Relaxed surfaces of KVH3 (Pm-3m)

Miller indices refer to the conventional cell with roughly a = 3.9 Å. A slab's termination, or an adsorbate's site, needn't be the most stable one. Unless it was free, the lattice is the bulk crystal's, which may come from another functional.

A (100) slab (18 H, 6 K and 6 V atoms), relaxed in r2SCAN+rVV10 with the first 10 atoms held:
30
Lattice="5.4919 0 0 0 5.4919 0 0 0 25.2683" pbc="T T F"
K 0 0 11.663
H 2.746 0 11.663
H 0 2.746 11.663
K 2.746 2.746 11.663
V 2.746 0 13.605
H 1.373 1.373 13.605
H 4.119 1.373 13.605
V 0 2.746 13.605
H 1.373 4.119 13.605
H 4.119 4.119 13.605
K 0 0 7.762
H 2.746 0 7.828
H 0 2.746 7.828
K 2.746 2.746 7.762
V 2.746 0 9.721
H 1.373 1.373 9.706
H 4.119 1.373 9.706
V 0 2.746 9.721
H 1.373 4.119 9.706
H 4.119 4.119 9.706
H 2.746 0 15.521
H 0 2.746 15.521
K 0 0 15.576
K 2.746 2.746 15.576
V 2.746 0 17.386
V 0 2.746 17.386
H 1.373 1.373 17.478
H 4.119 1.373 17.478
H 1.373 4.119 17.478
H 4.119 4.119 17.478

A (100) slab (18 H, 6 K and 6 V atoms), relaxed in r2SCAN+rVV10:
30
Lattice="5.4919 0 0 0 5.4919 0 0 0 27.21" pbc="T T F"
K 0 0 7.721
H 0 2.746 7.83
H 1.371 1.323 9.702
H 4.121 1.323 9.702
V 0 2.746 9.671
H 1.371 4.169 9.702
H 4.121 4.169 9.702
V 2.746 0 9.876
K 2.746 2.746 11.629
K 0 0 11.675
H 2.746 0 11.707
H 0 2.746 11.661
V 2.746 0 13.605
H 1.38 1.372 13.605
H 4.112 1.372 13.605
V 0 2.746 13.605
H 1.38 4.12 13.605
H 4.112 4.12 13.605
K 0 0 15.535
H 2.746 0 15.503
H 0 2.746 15.549
K 2.746 2.746 15.581
V 2.746 0 17.334
H 1.371 1.323 17.508
H 4.121 1.323 17.508
V 0 2.746 17.539
H 1.371 4.169 17.508
H 4.121 4.169 17.508
H 0 2.746 19.38
K 0 0 19.489

A (210) slab (36 H, 12 K and 12 V atoms), relaxed in r2SCAN+rVV10:
60
Lattice="7.7667 0 0 -3.8833 8.6834 0 0 0 25.9801" pbc="T T F"
H -1.896 6.425 7.746
K 0.059 1.977 7.782
H 3.81 7.984 8.583
H 0.028 7.887 8.747
H 5.904 3.289 8.769
H 1.866 3.472 8.762
V -1.921 7.871 8.802
V 1.897 8.01 8.923
K 3.987 5.025 9.15
K -0.098 5.158 9.379
H 1.896 0.91 9.564
H 5.899 0.892 9.681
H 2.001 6.853 10.292
H 0.004 2.596 10.432
V 1.958 2.617 10.404
V 5.819 2.59 10.444
H -1.988 6.968 10.397
H 3.892 2.609 10.45
H 1.947 4.356 11.224
H 5.814 4.36 11.214
K 0.033 0.033 11.345
K 3.848 0.059 11.347
H 0.001 6.077 12.033
V -1.955 6.067 12.076
V 1.952 6.057 12.05
H 3.881 6.067 12.055
H 1.947 1.737 12.195
H 5.822 1.751 12.206
K 0.008 3.471 12.992
K 3.875 3.476 12.988
H -1.946 7.813 13.022
H 1.946 7.817 12.958
H -1.938 5.196 13.774
H 1.936 5.21 13.785
H 0.003 0.879 13.925
V 1.931 0.89 13.93
H 3.883 0.87 13.947
V 5.838 0.88 13.904
K 0.035 6.888 14.633
K 3.85 6.914 14.635
H 1.936 2.591 14.756
H 5.836 2.586 14.766
H -0.008 4.337 15.53
V -1.936 4.357 15.536
H 3.879 4.351 15.548
V 1.926 4.329 15.576
H 1.988 8.663 15.583
H 1.882 0.094 15.688
H -2.015 6.055 16.299
H 1.988 6.036 16.416
K 3.982 1.788 16.601
K -0.104 1.922 16.83
V -1.897 7.621 17.057
H 2.018 3.475 17.218
H 5.746 3.658 17.211
H -0.028 7.743 17.233
V 1.921 7.759 17.178
H 3.956 7.646 17.397
H 5.779 0.522 18.234
K 3.824 4.97 18.198

A (310) slab (54 H, 18 K and 18 V atoms), relaxed in r2SCAN+rVV10:
90
Lattice="7.7667 0 0 0 12.2802 0 0 0 26.6122" pbc="T T F"
H 1.942 12.037 7.717
H 5.825 5.613 7.961
H 3.928 1.394 8.374
H 7.722 1.394 8.374
K 3.961 7.379 8.355
K 7.689 7.379 8.355
V 1.942 1.366 8.504
V 5.825 1.564 8.566
H 1.942 3.158 9.1
H 1.942 9.008 9.078
H 5.825 9.147 9.08
H 5.825 3.177 9.216
K 0.094 10.986 9.398
K 3.79 10.986 9.398
H 0.034 4.972 9.684
H 3.849 4.972 9.684
V 5.825 4.97 9.669
V 1.942 4.863 9.806
H 5.825 0.563 10.115
H 1.942 0.646 10.224
H 1.942 6.719 10.226
H 5.825 6.786 10.291
K 0.003 2.496 10.891
K 3.881 2.496 10.891
H 0.001 8.578 10.855
V 1.942 8.552 10.863
H 3.882 8.578 10.855
V 5.825 8.606 10.871
H 1.942 10.43 11.403
H 5.825 10.45 11.404
H 5.825 4.339 11.517
H 1.942 4.353 11.553
V 1.942 12.267 12.02
H 3.885 12.261 11.988
V 5.825 12.252 11.997
H 7.765 12.261 11.988
K 3.905 6.176 12.142
K 7.745 6.176 12.142
H 5.825 1.831 12.637
H 1.942 1.844 12.662
H 1.942 7.983 12.752
H 5.825 8 12.769
H 0.006 3.684 13.306
V 1.942 3.684 13.306
H 3.877 3.684 13.306
V 5.825 3.684 13.306
K 0.007 9.824 13.306
K 3.877 9.824 13.306
H 5.825 11.648 13.843
H 1.942 11.665 13.861
H 1.942 5.525 13.95
H 5.825 5.537 13.975
K 3.905 1.192 14.47
K 7.745 1.192 14.47
V 1.942 7.382 14.592
H 3.885 7.388 14.624
V 5.825 7.397 14.615
H 7.765 7.388 14.624
H 1.942 3.015 15.059
H 5.825 3.029 15.095
H 1.942 9.218 15.21
H 5.825 9.198 15.209
K 0.003 4.872 15.721
K 3.881 4.872 15.721
V 5.825 11.042 15.741
V 1.942 11.097 15.749
H 0.001 11.07 15.757
H 3.882 11.07 15.757
H 5.825 0.582 16.321
H 1.942 0.649 16.387
H 1.942 6.722 16.389
H 5.825 6.805 16.497
V 1.942 2.505 16.806
H 0.034 2.396 16.928
H 3.849 2.396 16.928
V 5.825 2.398 16.943
K 0.094 8.662 17.214
K 3.79 8.662 17.214
H 5.825 4.191 17.396
H 1.942 4.21 17.512
H 5.825 10.501 17.533
H 1.942 10.64 17.534
V 5.825 5.804 18.046
V 1.942 6.002 18.108
H 3.928 5.974 18.238
H 7.722 5.974 18.238
K 3.961 12.269 18.257
K 7.689 12.269 18.257
H 5.825 1.755 18.651
H 1.942 7.612 18.895

A (110) slab (24 H, 8 K and 8 V atoms), relaxed in r2SCAN+rVV10:
40
Lattice="5.4919 0 0 0 7.7667 0 0 0 26.5437" pbc="T T F"
H 4.056 1.942 7.975
H 1.436 5.825 7.975
K 0 0 8.907
K 0 3.883 8.907
H 2.746 0 9.226
H 2.746 3.883 9.226
V 2.869 1.942 9.307
V 2.623 5.825 9.307
H 1.321 1.942 10.472
H 4.171 5.825 10.472
H 4.122 1.942 10.624
H 1.37 5.825 10.624
H 0 0 11.865
K 2.746 0 11.946
V 0.012 1.942 11.881
H 0 3.883 11.865
K 2.746 3.883 11.946
V 5.48 5.825 11.881
H 1.399 1.942 13.256
H 4.145 1.942 13.288
H 1.347 5.825 13.288
H 4.093 5.825 13.256
K 0 0 14.597
K 0 3.883 14.597
H 2.746 0 14.678
V 2.757 1.942 14.663
H 2.746 3.883 14.678
V 2.734 5.825 14.663
H 1.376 1.942 15.92
H 4.115 5.825 15.92
H 4.066 1.942 16.072
H 1.425 5.825 16.072
V 0.123 1.942 17.237
V 5.368 5.825 17.237
H 0 0 17.318
H 0 3.883 17.318
K 2.746 0 17.637
K 2.746 3.883 17.637
H 1.31 1.942 18.569
H 4.181 5.825 18.569

A (100) slab (36 H, 12 K and 12 V atoms), relaxed in r2SCAN+rVV10:
60
Lattice="5.4919 0 0 0 10.9837 0 0 0 27.21" pbc="T T F"
K 2.746 8.236 7.73
K 0 10.98 7.726
H 0 8.305 7.831
H 2.746 10.912 7.827
V 2.746 0.031 9.682
H 1.327 1.409 9.685
H 4.165 1.409 9.685
H 1.419 6.829 9.691
H 4.073 6.829 9.691
V 0 8.205 9.686
H 1.374 9.61 9.701
H 4.118 9.61 9.701
H 1.372 4.12 9.772
H 4.12 4.12 9.772
V 0 2.791 9.868
V 2.746 5.449 9.874
K 0 10.958 11.642
H 2.746 0.019 11.655
H 0 2.733 11.705
K 2.746 2.72 11.659
K 0 5.524 11.668
H 2.746 5.504 11.714
H 0 8.219 11.664
K 2.746 8.257 11.651
V 2.746 0.002 13.582
H 1.369 1.375 13.604
H 4.123 1.375 13.604
V 0 2.746 13.605
H 1.369 4.117 13.606
H 4.123 4.117 13.606
V 2.746 5.49 13.628
H 1.377 6.863 13.617
H 4.115 6.863 13.617
V 0 8.238 13.605
H 1.377 9.612 13.593
H 4.115 9.612 13.593
H 0 2.759 15.505
H 0 8.257 15.546
K 0 10.952 15.542
H 2.746 10.971 15.496
K 2.746 2.772 15.551
K 0 5.518 15.568
H 2.746 5.472 15.555
K 2.746 8.218 15.559
V 2.746 0.043 17.336
V 0 2.701 17.342
H 1.372 1.372 17.438
H 4.12 1.372 17.438
H 1.327 4.083 17.525
H 4.165 4.083 17.525
V 2.746 5.461 17.528
H 1.374 6.865 17.509
H 4.118 6.865 17.509
V 0 8.27 17.524
H 1.419 9.646 17.519
H 4.073 9.646 17.519
H 2.746 5.563 19.383
H 0 8.171 19.379
K 0 5.496 19.484
K 2.746 8.239 19.48
